Crystal record: Fe9Al8In4 (P1)

Fe9Al8In4 was built from Fe3Al4 (C2/m; itself a constructed crystal) by replacing 33.3% of the Al by In in an ordered pattern.

Method
We optimised the atoms and lattice with plane-wave PBEsol. We then ran the hybrid HSE06 on the result.

Computing times, on virtual CPUs of a shared AMD EPYC server
Method | k-points | One run
PBEsol | 5×5×4 | 4.2 min on 2 CPUs
r2SCAN | 5×5×4 | 1.8 min on 4 CPUs
HSE06 | 5×5×4 | 5.2 min on 16 CPUs
HSE03 | 5×5×4 | 4.6 min on 16 CPUs
One run is the wall time to compute the 21-atom cell from scratch, at fixed geometry with those k-points, plus any analysis of its bands, orbitals and charges, which differs between methods.

HSE06 tends to make a metal's bands too wide and its moments too large, so a GGA is often nearer to measurement. The spins were started parallel, and another order may lie lower.

Structure
The crystal is triclinic (P1). Its primitive cell in POSCAR format:
Fe9Al8In4
1.0
5.1798 -3.9064 0.0988
5.0731 3.7647 -0.0619
-2.198 -0.1292 7.6273
Al In Fe
8 4 9
Direct
0.0471 0.0378 0.3443
0.2709 0.2626 0.0958
0.73 0.731 0.9145
0.8305 0.4008 0.1627
0.1748 0.5936 0.8448
0.175 0.5309 0.4366
0.5221 0.1718 0.4509
0.4536 0.8322 0.538
0.9548 0.9549 0.6507
0.5877 0.214 0.8593
0.4106 0.7928 0.1437
0.8308 0.4662 0.5562
0.0016 0.0009 0.0083
0.2271 0.2197 0.6363
0.7827 0.7821 0.3463
0.5024 0.4698 0.3065
0.4757 0.538 0.6877
0.9623 0.3375 0.8697
0.0492 0.6621 0.1424
0.6755 0.0709 0.1642
0.3356 0.9305 0.8411

Stability
At 0 K, the machine-learned potential PET-OMat-S finds no imaginary vibration at the zone centre. Its PBEsol energy of mixing from Fe3Al4 and Fe3In4 in the C2/m structure is +34 meV/atom.

Properties
Property | Method and value
Formation energy (eV/atom) | PBEsol gives −0.150
Spin moment per atom (μB) | PBEsol gives 0.75, HSE06 gives 0.97
Volume per atom (Å³) | PBEsol gives 14.29

It has no band gap in PBEsol, and the states at the Fermi level are mainly Fe d. It has none in HSE06 or HSE03 either.